Relaxed structures from a DFT study of an O vacancy holding one H in amorphous In-Sn-Zn oxide (In:Sn:Zn = 3:1:2)

They can include metastable forms and reference structures, such as a clean host or a free molecule. Learned potentials proposed many of the starting structures, and made any amorphous part.

A periodic cell (HIn30O84Sn10Zn20, charge +1), relaxed in r2SCAN:
145
Lattice="12.2943 0 0 0 12.2943 0 0 0 12.2943" pbc="T T T"
O 10.871 1.343 0.164
O 6.912 10.957 0.182
In 10.911 5.16 0.264
O 0.781 5.061 0.625
In 4.944 6.5 0.711
O 8.978 8.444 0.73
In 3.47 0.035 0.843
O 7.99 1.84 0.918
O 3.383 2.759 0.938
O 5.654 4.574 0.898
In 5.453 9.587 0.885
O 3.341 10.088 0.855
Zn 8.889 10.432 0.852
In 11.083 8.356 1.028
Zn 1.548 3.295 1.131
O 11.053 10.404 1.131
In 7.732 3.969 1.179
Zn 1.609 6.728 1.227
Zn 6.92 0.35 1.545
O 10.049 3.769 1.634
O 5.074 0.895 1.814
O 6.08 7.888 1.903
O 10.931 6.5 1.994
O 3.373 6.766 1.974
O 0.771 8.413 1.985
Zn 8.043 7.599 2.129
In 10.856 1.948 2.204
O 8.102 5.682 2.414
In 4.691 3.088 2.52
O 11.996 0.265 2.605
O 8.947 11.177 2.683
O 0.617 2.82 2.78
In 2.187 9.796 2.764
O 2.713 11.833 2.84
O 5.485 10.437 2.91
O 6.647 3.569 3.083
Zn 9.851 5.113 3.052
In 11.064 10.807 3.241
O 1.361 6.115 3.562
O 6.837 0.6 3.685
In 1.375 0.943 3.673
In 11.971 7.25 3.729
O 10.589 8.774 3.842
In 4.727 12.266 3.754
O 9.64 1.65 3.913
O 3.756 4.493 3.861
O 3.435 1.824 4.027
Zn 0.774 4.312 4.029
Sn 3.28 6.522 3.995
O 7.726 7.74 4.104
O 3.352 8.665 4.052
In 5.847 8.757 4.085
In 7.069 5.628 4.308
O 0.671 10.493 4.288
O 11.288 5.237 4.379
O 5.254 6.67 4.537
Sn 8.312 11.823 4.458
In 7.553 2.454 4.583
O 8.652 4.296 4.867
O 10.224 11.503 5.186
In 9.07 8.612 5.438
O 7.536 10.267 5.385
O 0.311 1.07 5.5
Sn 3.698 3.269 5.503
O 5.689 2.784 5.566
O 4.19 11.502 5.592
Sn 10.563 1.196 5.685
O 1.728 4.021 5.732
H 0.67 8.125 5.673
Zn 3.511 9.545 5.786
O 8.327 1.042 6.032
Sn 10.238 4.841 6.042
O 2.879 6.715 6.033
Sn 0.306 9.826 6.135
O 9.588 6.697 6.232
O 5.246 8.855 6.236
O 10.962 3.032 6.426
Zn 0.893 2.559 6.671
O 6.803 5.682 6.656
O 10.712 9.165 6.699
In 4.875 6.702 6.791
O 2.925 1.925 6.893
O 2.216 10.357 6.945
Zn 1.501 5.722 7.004
Zn 6.223 3.844 7.104
O 4.292 4.464 7.122
Sn 3.303 0.002 7.175
O 11.842 5.507 7.325
O 7.849 8.358 7.286
In 6.634 10.018 7.36
Zn 10.114 10.835 7.584
O 10.362 0.646 7.652
O 12.124 11.054 7.733
Zn 11.234 7.44 7.786
O 9.187 4.558 7.938
Sn 8.302 6.523 7.884
In 8.394 1.105 8.24
O 8.345 11.119 8.332
O 4.932 12.228 8.309
Zn 12.153 0.667 8.426
O 6.918 2.629 8.397
O 0.452 2.59 8.542
Zn 3.169 3.891 8.552
O 0.535 8.236 8.608
In 11.087 3.885 8.677
O 4.845 7.269 8.762
O 2.127 12.264 8.866
O 2.115 5.473 8.966
In 1.28 10.188 9.038
O 9.857 7.073 9.076
O 6.009 10.072 9.421
O 7.354 6.07 9.642
In 5.53 1.469 9.691
Zn 4.342 10.941 9.85
O 9.423 2.466 9.855
O 3.631 2.574 9.857
In 7.885 4.023 9.941
Zn 6.177 8.011 9.95
O 3.034 9.53 9.993
In 3.331 7.274 10.099
O 7.363 0.471 10.154
O 0.028 0.648 10.33
Zn 0.011 7.957 10.421
Sn 7.717 10.744 10.379
Sn 2.137 1.155 10.54
O 7.875 8.766 10.531
O 11.598 4.352 10.659
In 1.419 4.988 10.894
O 4.074 0.249 11.04
O 6.306 3.021 10.965
In 8.981 7.12 10.999
O 0.392 9.958 11.021
Zn 11.779 2.41 11.088
O 1.423 2.857 11.41
O 3.559 5.46 11.377
O 1.682 7.4 11.443
O 9.404 11.393 11.371
In 8.942 1.2 11.516
O 11.054 7.147 11.601
O 4.981 8.038 11.587
In 4.474 3.641 11.66
O 8.793 5.049 11.775
Zn 2.143 9.415 11.806
In 11.883 11.704 12.022
O 1.629 0.162 12.27

A periodic cell (HIn30O84Sn10Zn20, charge +1), relaxed in HSE06:
145
Lattice="12.2943 0 0 0 12.2943 0 0 0 12.2943" pbc="T T T"
O 1.636 0.191 0.008
O 10.864 1.332 0.16
In 10.908 5.17 0.239
O 6.881 10.953 0.184
O 0.775 5.074 0.599
In 4.94 6.512 0.732
O 8.973 8.452 0.745
O 7.957 1.856 0.872
O 3.405 2.836 0.949
O 5.69 4.618 0.859
In 5.455 9.589 0.909
O 3.345 10.076 0.879
Zn 8.876 10.436 0.86
In 3.465 12.279 0.858
In 11.064 8.363 1.023
Zn 1.556 3.312 1.13
O 11.071 10.403 1.133
In 7.728 3.978 1.175
Zn 1.627 6.745 1.186
Zn 6.884 0.387 1.531
O 10.06 3.764 1.601
O 5.032 0.877 1.829
O 6.072 7.893 1.909
O 10.923 6.5 1.964
O 3.367 6.728 1.993
O 0.765 8.403 1.982
Zn 8.033 7.584 2.125
In 10.868 1.951 2.195
O 8.092 5.669 2.438
In 4.676 3.086 2.544
O 11.993 0.265 2.604
O 8.96 11.159 2.701
O 0.621 2.822 2.774
In 2.17 9.779 2.79
O 5.468 10.417 2.939
O 2.697 11.813 2.861
O 6.638 3.526 3.039
Zn 9.854 5.097 3.023
In 11.063 10.805 3.243
O 1.357 6.13 3.629
O 6.837 0.577 3.676
In 1.369 0.947 3.662
In 11.96 7.233 3.68
O 10.609 8.758 3.85
In 4.718 12.254 3.762
O 9.647 1.666 3.894
O 3.754 4.49 3.884
O 3.428 1.825 4.026
Zn 0.769 4.312 4.043
Sn 3.282 6.514 4.012
O 7.722 7.751 4.109
O 3.337 8.655 4.067
In 5.841 8.739 4.092
In 7.09 5.653 4.337
O 0.65 10.467 4.291
O 11.268 5.236 4.359
O 5.26 6.664 4.535
Sn 8.313 11.819 4.457
In 7.541 2.445 4.554
O 8.622 4.282 4.876
O 10.224 11.524 5.17
In 9.083 8.601 5.433
O 7.578 10.269 5.407
O 0.293 1.075 5.471
O 5.685 2.791 5.538
Sn 3.694 3.257 5.509
O 4.21 11.526 5.611
Sn 10.552 1.208 5.664
O 1.732 4.006 5.74
H 0.775 8.171 5.81
Zn 3.531 9.571 5.792
O 8.326 1.044 6.005
Sn 10.227 4.834 6.019
O 2.91 6.695 6.042
Sn 0.315 9.839 6.147
O 9.557 6.673 6.205
O 5.26 8.852 6.237
O 10.96 3.039 6.382
Zn 0.884 2.539 6.661
O 6.796 5.681 6.662
O 10.718 9.171 6.682
In 4.883 6.7 6.801
O 2.914 1.905 6.876
O 2.233 10.407 6.949
Zn 1.514 5.703 6.995
Zn 6.224 3.826 7.09
O 4.295 4.436 7.123
Sn 3.302 0.003 7.19
O 11.838 5.526 7.293
O 7.865 8.334 7.284
In 6.672 9.987 7.357
O 10.345 0.652 7.629
Zn 10.114 10.843 7.562
O 12.13 11.057 7.729
Zn 11.248 7.461 7.792
O 9.212 4.551 7.921
Sn 8.312 6.503 7.872
In 8.388 1.098 8.232
O 8.348 11.116 8.339
O 4.912 12.258 8.332
O 6.929 2.618 8.389
Zn 12.115 0.67 8.45
O 0.402 2.592 8.525
Zn 3.19 3.888 8.568
O 0.524 8.268 8.639
In 11.111 3.942 8.654
O 4.836 7.25 8.774
O 2.138 12.271 8.889
O 2.102 5.449 8.973
In 1.285 10.206 9.042
O 9.857 7.059 9.056
O 6.018 10.075 9.399
O 7.378 6.041 9.62
In 5.531 1.475 9.696
Zn 4.345 10.948 9.838
O 9.401 2.455 9.871
O 3.632 2.568 9.881
In 7.892 4.01 9.943
Zn 6.16 8.021 9.961
O 3.04 9.529 9.979
O 7.351 0.461 10.146
In 3.335 7.268 10.114
O 0.051 0.636 10.346
Sn 7.706 10.742 10.376
Zn 0.029 7.996 10.455
O 7.867 8.764 10.537
Sn 2.154 1.145 10.563
O 11.6 4.35 10.645
O 6.288 3.037 10.931
In 1.426 4.949 10.887
In 8.982 7.119 10.967
O 0.421 9.997 11.03
O 4.06 0.24 11.064
Zn 11.771 2.399 11.064
O 1.419 2.843 11.409
O 3.542 5.458 11.368
O 9.364 11.387 11.38
In 8.937 1.185 11.511
O 1.702 7.426 11.452
O 11.039 7.169 11.594
O 4.971 8.035 11.605
In 4.491 3.667 11.667
O 8.8 5.071 11.773
Zn 2.171 9.424 11.793
In 11.915 11.719 12.056

A periodic cell (In30O85Sn10Zn20), relaxed in r2SCAN:
145
Lattice="12.2943 0 0 0 12.2943 0 0 0 12.2943" pbc="T T T"
O 1.626 0.241 0.009
O 10.871 1.344 0.19
O 6.892 10.954 0.183
In 10.909 5.173 0.301
O 0.779 5.048 0.645
In 4.925 6.498 0.695
O 8.962 8.444 0.757
In 3.464 0.024 0.85
O 7.963 1.847 0.919
O 3.398 2.767 0.941
O 5.663 4.578 0.898
In 5.442 9.582 0.892
O 3.333 10.094 0.872
Zn 8.901 10.434 0.853
Zn 1.558 3.283 1.117
In 7.745 3.981 1.194
In 11.047 8.338 1.19
O 11.033 10.407 1.156
Zn 1.535 6.665 1.408
Zn 6.936 0.329 1.58
O 10.045 3.763 1.65
O 5.072 0.875 1.82
O 6.063 7.881 1.908
O 3.377 6.763 1.976
O 0.783 8.431 1.999
O 11.011 6.458 2.079
Zn 8.018 7.602 2.148
In 10.863 1.942 2.229
O 8.135 5.687 2.44
In 4.707 3.08 2.526
O 12.007 0.248 2.643
O 8.902 11.262 2.649
O 0.621 2.812 2.765
In 2.17 9.786 2.807
O 5.497 10.444 2.915
O 2.688 11.823 2.866
O 6.66 3.574 3.089
Zn 9.887 5.113 3.082
In 11.061 10.795 3.273
O 1.376 6.092 3.507
O 6.808 0.618 3.715
In 1.385 0.973 3.691
O 10.498 8.762 3.726
In 4.708 12.257 3.767
O 9.641 1.704 3.931
O 3.776 4.48 3.867
In 11.987 7.259 3.938
O 3.442 1.826 4.024
Zn 0.783 4.306 4.025
Sn 3.295 6.501 3.997
O 7.703 7.748 4.119
O 3.384 8.655 4.051
In 5.817 8.755 4.092
In 7.084 5.632 4.322
O 11.297 5.177 4.43
O 0.637 10.351 4.365
O 5.273 6.657 4.533
Sn 8.286 11.826 4.458
In 7.552 2.464 4.601
O 8.637 4.299 4.917
O 10.201 11.532 5.143
In 9.053 8.624 5.426
O 7.513 10.277 5.392
O 0.294 1.107 5.502
Sn 3.687 3.272 5.523
O 5.682 2.79 5.571
O 4.146 11.466 5.589
Sn 10.548 1.194 5.696
O 1.73 4.034 5.725
Zn 3.475 9.487 5.815
O 0.382 7.749 5.886
O 8.32 1.039 6.04
O 2.967 6.697 6.026
Sn 10.231 4.827 6.088
O 9.599 6.704 6.241
O 5.239 8.857 6.247
Sn 0.277 9.73 6.233
O 10.895 3.002 6.507
Zn 0.892 2.597 6.691
O 6.824 5.688 6.686
O 10.607 9.26 6.701
In 4.919 6.7 6.802
O 2.895 1.885 6.853
Zn 1.386 5.981 6.913
O 2.196 10.301 6.982
Zn 6.229 3.85 7.107
O 4.305 4.445 7.149
Sn 3.279 12.27 7.175
O 7.823 8.36 7.284
O 11.812 5.424 7.386
In 6.617 10.024 7.376
O 10.347 0.616 7.666
Zn 11.268 7.433 7.687
Zn 10.091 10.852 7.652
O 12.118 11.041 7.793
Sn 8.33 6.556 7.914
O 9.164 4.584 8.003
In 8.385 1.104 8.254
O 4.92 12.228 8.3
Zn 12.143 0.657 8.447
O 6.925 2.63 8.391
O 8.302 11.136 8.358
O 0.457 2.56 8.56
Zn 3.134 4.01 8.582
In 11.082 3.857 8.717
O 0.481 8.289 8.66
O 4.852 7.274 8.771
O 2.132 12.261 8.884
O 2.076 5.571 8.968
O 9.898 7.135 9.077
In 1.269 10.206 9.106
O 5.985 10.074 9.44
In 5.513 1.494 9.667
O 7.373 6.112 9.673
O 3.621 2.611 9.824
O 9.422 2.464 9.865
In 7.894 4.047 9.943
Zn 4.324 10.957 9.866
Zn 6.178 8.009 9.973
O 3.029 9.537 10.035
In 3.304 7.293 10.069
O 7.337 0.492 10.174
O 0.029 0.653 10.359
Sn 7.682 10.762 10.405
Sn 2.135 1.191 10.534
Zn 12.241 7.982 10.458
O 7.876 8.785 10.542
O 11.589 4.359 10.694
O 6.295 3.05 10.935
In 1.404 5.071 10.916
O 4.059 0.28 11.037
In 9.003 7.149 11.01
Zn 11.795 2.421 11.131
O 0.404 9.976 11.083
O 1.437 2.9 11.396
O 3.574 5.473 11.36
O 1.653 7.378 11.413
O 9.383 11.406 11.377
In 8.937 1.207 11.531
O 4.973 8.052 11.594
In 4.47 3.65 11.655
O 11.039 7.171 11.687
O 8.796 5.058 11.789
Zn 2.127 9.34 11.864
In 11.906 11.712 12.073

A periodic cell (HIn30O84Sn10Zn20, net moment 1 μB), relaxed in r2SCAN:
145
Lattice="12.2943 0 0 0 12.2943 0 0 0 12.2943" pbc="T T T"
O 10.824 1.271 0.147
In 10.96 5.151 0.231
O 6.984 10.982 0.17
O 0.84 5.133 0.489
In 3.454 0.15 0.845
O 3.377 2.706 0.841
In 4.884 6.537 0.834
O 8.954 8.398 0.757
O 3.596 10.262 0.766
Zn 8.862 10.382 0.786
O 7.957 1.86 0.946
O 5.587 4.611 0.89
In 5.598 9.594 0.878
Zn 1.537 3.339 1.007
O 10.966 10.385 1.036
In 7.724 4 1.143
In 11.049 8.327 1.172
Zn 1.577 6.774 1.326
Zn 6.975 0.337 1.633
O 10.081 3.759 1.588
O 5.093 0.879 1.823
O 11.014 6.45 2.036
O 6.087 7.885 1.958
O 3.368 7.093 2.097
In 10.859 1.898 2.151
Zn 8.029 7.57 2.172
O 0.666 8.582 2.294
In 4.714 3.057 2.425
O 8.101 5.66 2.461
In 2.54 9.528 2.452
O 0.593 2.765 2.624
O 8.818 11.27 2.604
O 11.988 0.171 2.694
O 5.455 10.383 2.94
O 2.639 11.696 2.874
O 6.656 3.533 3.008
Zn 9.863 5.082 3.026
In 10.902 10.796 3.143
O 1.375 6.049 3.413
In 1.401 0.984 3.622
O 6.789 0.594 3.702
O 3.808 4.52 3.738
O 10.448 8.81 3.702
In 4.686 12.213 3.739
In 11.971 7.246 3.82
O 9.652 1.698 3.869
O 3.457 1.784 3.939
Zn 0.699 4.286 3.912
Sn 3.222 6.507 4.095
O 7.655 7.725 4.126
In 5.774 8.717 4.144
O 3.323 8.686 4.163
O 11.258 5.217 4.37
In 7.056 5.633 4.389
In 7.546 2.456 4.538
Sn 8.246 11.813 4.472
O 5.206 6.643 4.616
O 8.601 4.27 4.919
O 10.177 11.506 5.09
H 0.525 8.193 5.159
O 0.295 0.943 5.436
Sn 3.711 3.289 5.379
O 1.735 3.744 5.41
In 8.992 8.618 5.42
O 7.473 10.253 5.38
O 5.695 2.827 5.509
Sn 10.553 1.201 5.633
O 4.374 11.531 5.653
Zn 3.504 9.624 5.829
O 8.308 1.046 5.989
Sn 10.209 4.847 6.056
O 2.824 6.718 6.121
O 9.446 6.672 6.135
Sn 0.214 9.818 6.171
O 11.035 3.051 6.332
O 5.186 8.827 6.309
Zn 0.902 2.487 6.538
O 6.766 5.687 6.73
O 10.567 9.192 6.665
O 3.015 1.947 6.867
In 4.812 6.679 6.918
O 2.245 10.576 6.887
Zn 6.165 3.836 7.107
O 4.252 4.446 7.062
Sn 3.38 0.036 7.19
O 11.802 5.732 7.184
O 7.796 8.366 7.314
In 6.572 10.026 7.363
O 10.299 0.606 7.574
Zn 1.487 6.395 7.569
O 0.703 8.44 7.646
Zn 10.04 10.827 7.604
Zn 11.214 7.581 7.818
O 12.036 11.006 7.826
Sn 8.327 6.536 7.881
O 9.332 4.609 8.007
In 8.389 1.128 8.247
O 5 0.009 8.337
Zn 3.018 3.529 8.264
O 8.272 11.141 8.316
Zn 12.077 0.567 8.393
O 0.453 2.343 8.389
O 6.948 2.662 8.389
In 11.621 4.107 8.513
O 1.566 4.667 8.623
O 4.695 7.233 8.905
In 1.333 10.121 8.9
O 2.187 12.251 8.877
O 9.864 7.212 9.064
O 5.959 10.045 9.428
In 5.542 1.557 9.727
O 7.412 6.094 9.65
O 1.414 6.929 9.707
O 9.391 2.354 9.92
O 3.628 2.608 9.86
In 8.034 4.037 9.901
Zn 6.183 7.925 9.926
Zn 4.375 11.061 9.866
O 3.027 9.694 10.02
O 7.3 0.454 10.176
O 12.273 0.638 10.302
Sn 7.679 10.736 10.333
Sn 2.095 1.126 10.514
In 3.314 7.562 10.454
O 11.552 4.317 10.597
O 7.84 8.77 10.567
In 1.433 4.98 10.705
O 0.247 9.947 10.741
Zn 0.292 7.974 10.85
Zn 11.6 2.378 10.956
O 6.34 3.137 10.953
In 9.023 7.16 11.004
O 4.08 0.338 11.062
O 9.411 11.379 11.271
O 1.324 2.774 11.378
O 3.443 5.544 11.421
In 8.846 1.166 11.55
In 4.456 3.747 11.57
O 11.065 7.165 11.679
O 5.091 8.027 11.661
O 8.822 5.078 11.781
Zn 2.078 10.016 11.776
In 11.672 11.615 11.804
O 1.885 8.06 12.118
O 1.649 12.094 12.119

A periodic cell (HIn30O84Sn10Zn20, net moment 1 μB), relaxed in HSE06:
145
Lattice="12.2943 0 0 0 12.2943 0 0 0 12.2943" pbc="T T T"
O 10.849 1.251 0.131
In 10.982 5.168 0.245
O 0.848 5.146 0.485
O 8.929 8.369 0.746
In 3.449 0.072 0.849
O 8.112 1.962 0.788
O 3.377 2.783 0.848
In 4.881 6.556 0.836
O 3.575 10.219 0.789
Zn 8.794 10.393 0.819
O 5.599 4.651 0.91
In 5.591 9.604 0.88
Zn 1.524 3.345 1.009
O 10.957 10.381 1.034
In 7.736 4.056 1.131
In 11.013 8.341 1.172
Zn 1.599 6.787 1.329
O 10.131 3.786 1.61
O 5.002 0.867 1.853
Zn 6.903 1.072 1.873
O 6.074 7.899 1.947
O 10.996 6.479 2.035
In 10.839 1.892 2.128
O 3.387 7.075 2.123
Zn 7.985 7.501 2.136
O 0.691 8.574 2.259
In 4.638 3.114 2.453
In 2.546 9.535 2.5
O 0.582 2.766 2.627
O 8.018 5.602 2.601
O 11.972 0.183 2.707
O 6.689 3.041 2.727
O 8.856 11.179 2.658
O 2.61 11.697 2.882
Zn 9.857 5.11 3.017
O 5.348 10.345 2.951
In 10.909 10.801 3.142
O 1.399 6.06 3.443
In 1.382 0.993 3.627
O 10.517 8.82 3.734
In 4.651 12.199 3.742
O 6.744 0.55 3.79
O 9.603 1.606 3.825
O 3.82 4.541 3.778
In 12.013 7.268 3.799
Zn 0.685 4.299 3.916
O 3.426 1.808 3.958
Sn 3.249 6.516 4.113
O 7.681 7.851 4.092
In 5.755 8.716 4.133
O 3.293 8.672 4.201
O 11.248 5.27 4.362
Sn 8.269 11.819 4.458
In 7.509 2.472 4.568
In 7.256 5.861 4.678
O 5.25 6.659 4.653
O 8.566 4.226 4.941
H 0.577 8.236 5.144
O 10.187 11.491 5.114
O 0.288 0.936 5.43
O 5.681 2.94 5.445
Sn 3.675 3.3 5.403
O 1.72 3.763 5.421
In 9.044 8.654 5.412
O 7.532 10.28 5.416
Sn 10.545 1.185 5.601
O 4.326 11.572 5.657
Zn 3.532 9.659 5.846
O 8.306 1.057 5.976
Sn 10.219 4.833 6.028
O 9.261 6.581 5.996
O 2.843 6.694 6.128
O 11.036 3.044 6.167
Sn 0.238 9.814 6.193
O 5.211 8.842 6.306
Zn 0.831 2.52 6.525
O 10.604 9.148 6.68
O 6.748 5.692 6.816
O 2.99 1.954 6.875
In 4.8 6.689 6.931
O 2.254 10.591 6.912
Zn 6.122 3.824 7.127
O 4.226 4.43 7.084
Sn 3.358 0.055 7.207
O 11.773 5.756 7.158
O 7.851 8.323 7.286
In 6.638 9.976 7.355
O 10.282 0.621 7.546
Zn 1.498 6.368 7.567
Zn 10.054 10.838 7.565
O 0.739 8.463 7.669
O 12.039 11.014 7.819
Sn 8.369 6.513 7.9
Zn 11.276 7.609 7.874
O 9.383 4.595 7.956
In 8.369 1.11 8.218
Zn 2.995 3.505 8.292
O 8.292 11.119 8.304
O 4.959 0.034 8.357
Zn 12.039 0.59 8.406
O 0.313 2.401 8.36
O 6.93 2.646 8.388
In 11.571 4.181 8.549
O 1.542 4.653 8.634
O 4.702 7.218 8.909
In 1.337 10.162 8.91
O 2.166 12.287 8.882
O 9.917 7.128 9.061
O 5.979 10.029 9.378
O 7.463 6.021 9.64
O 1.416 6.912 9.704
In 5.543 1.534 9.752
Zn 4.4 11.039 9.847
O 9.358 2.36 9.882
O 3.629 2.585 9.886
In 8 3.993 9.925
Zn 6.179 7.925 9.931
O 3.029 9.694 10.009
O 7.309 0.42 10.137
O 0.007 0.622 10.307
Sn 7.693 10.681 10.312
In 3.314 7.552 10.441
O 7.904 8.705 10.403
Sn 2.121 1.103 10.548
O 11.556 4.317 10.627
In 1.441 4.976 10.709
O 0.263 9.941 10.742
Zn 0.312 7.964 10.861
Zn 11.65 2.37 10.962
O 6.306 3.13 10.953
In 9.043 7.144 11.003
O 4.076 0.308 11.081
O 9.436 11.343 11.23
O 1.342 2.76 11.376
O 3.442 5.534 11.394
In 8.898 1.093 11.466
In 4.455 3.761 11.585
O 11.07 7.177 11.688
O 5.086 8.012 11.653
O 8.825 5.106 11.823
Zn 2.087 9.982 11.771
In 11.669 11.594 11.792
O 1.913 8.031 12.094
O 1.655 12.085 12.129
O 6.996 10.784 12.284

A periodic cell (HIn30O84Sn10Zn20, charge -1), relaxed in r2SCAN:
145
Lattice="12.2943 0 0 0 12.2943 0 0 0 12.2943" pbc="T T T"
O 1.641 0.17 0.032
O 6.966 10.938 0.13
O 10.885 1.365 0.223
In 10.973 5.213 0.228
O 0.818 5.057 0.578
O 9.074 8.411 0.739
In 4.989 6.54 0.768
O 3.465 10.124 0.819
Zn 8.918 10.397 0.818
O 8.005 1.907 0.948
O 3.441 2.807 0.915
O 5.708 4.618 0.908
In 11.267 8.408 0.912
In 5.531 9.608 0.89
In 3.513 12.288 0.875
Zn 1.597 3.315 1.099
O 1.135 8.489 1.147
O 11.01 10.444 1.119
In 7.798 4.037 1.209
Zn 1.539 6.59 1.455
O 10.129 3.845 1.621
Zn 7.06 0.339 1.689
O 5.13 0.888 1.825
O 6.16 7.918 1.926
O 11.191 6.641 2.027
O 3.399 6.824 2.005
In 10.868 1.975 2.242
Zn 8.181 7.726 2.278
In 4.745 3.094 2.499
O 8.202 5.753 2.465
O 8.719 11.417 2.525
In 2.259 9.682 2.603
O 0.637 2.851 2.737
O 11.962 0.249 2.758
O 5.54 10.466 2.922
O 2.674 11.786 2.885
Zn 9.985 5.283 2.964
O 6.678 3.632 3.099
In 11.051 10.715 3.236
O 1.307 6.254 3.486
In 1.403 1.012 3.646
O 0.445 9.483 3.589
O 10.142 8.799 3.723
O 6.783 0.663 3.784
O 3.706 4.505 3.8
In 4.706 12.264 3.756
O 9.645 1.777 3.932
O 3.431 1.848 4.002
Zn 0.74 4.411 3.964
Sn 3.247 6.543 4.02
In 11.877 7.492 3.961
O 3.399 8.706 4.075
In 5.758 8.763 4.109
O 7.615 7.737 4.203
In 7.066 5.65 4.33
O 11.241 5.161 4.375
Sn 8.258 11.817 4.444
In 7.554 2.481 4.62
O 5.212 6.632 4.574
O 8.529 4.305 5.035
O 10.187 11.525 5.051
O 7.462 10.311 5.42
O 0.308 1.075 5.481
Sn 3.69 3.307 5.462
In 8.963 8.666 5.51
O 5.673 2.823 5.553
O 1.694 4.008 5.65
O 4.149 11.583 5.594
Sn 10.551 1.171 5.668
H 12.175 7.441 5.739
Zn 3.414 9.624 5.825
O 8.335 1.027 6.028
Sn 10.197 4.822 6.043
O 2.815 6.729 6.029
O 5.183 8.885 6.243
O 9.55 6.701 6.256
Sn 0.307 9.696 6.413
O 10.878 3.001 6.472
Zn 0.854 2.576 6.63
O 6.769 5.728 6.743
In 4.829 6.721 6.803
O 10.552 9.249 6.775
O 2.966 1.993 6.943
Zn 1.461 5.683 6.99
Zn 6.2 3.876 7.11
O 4.272 4.489 7.077
Sn 3.398 0.054 7.278
O 11.788 5.428 7.335
O 7.766 8.384 7.354
In 6.545 10.053 7.393
O 2.643 10.447 7.375
O 10.351 0.614 7.641
Zn 11.168 7.384 7.597
Zn 10.128 10.846 7.771
Sn 8.29 6.56 7.926
O 9.158 4.599 8.025
O 12.121 11.085 7.992
In 8.387 1.116 8.234
O 0.496 8.405 8.28
O 6.931 2.659 8.394
Zn 3.097 3.667 8.415
O 8.29 11.155 8.361
O 5.055 12.291 8.355
Zn 12.156 0.683 8.477
O 0.444 2.565 8.496
In 11.072 3.835 8.683
O 2.08 5.228 8.823
O 4.877 7.323 8.763
O 2.191 0.096 8.977
O 9.902 7.148 9.071
In 1.386 10.277 9.139
O 5.988 10.081 9.473
O 7.383 6.139 9.712
In 5.573 1.517 9.753
O 9.444 2.47 9.859
O 3.691 2.6 9.908
In 7.932 4.062 9.934
Zn 4.351 10.968 9.947
Zn 6.248 8.026 9.956
In 3.43 7.351 10.144
Zn 12.161 7.978 10.12
O 7.391 0.523 10.202
O 3.037 9.566 10.217
O 0.032 0.719 10.39
Sn 7.716 10.789 10.392
O 7.94 8.82 10.52
Sn 2.182 1.202 10.635
O 11.603 4.346 10.648
In 1.431 5.071 10.798
O 1.522 7.235 10.877
O 6.353 3.103 10.971
In 9.006 7.163 11.032
O 0.278 9.925 10.955
O 4.125 0.284 11.1
Zn 11.801 2.45 11.158
O 9.45 11.442 11.34
O 1.453 2.912 11.407
O 3.582 5.548 11.41
O 11.085 7.152 11.533
In 8.957 1.237 11.554
In 4.508 3.737 11.638
O 5.065 8.031 11.601
O 8.835 5.079 11.789
Zn 1.995 9.274 11.886
In 11.843 11.701 11.965
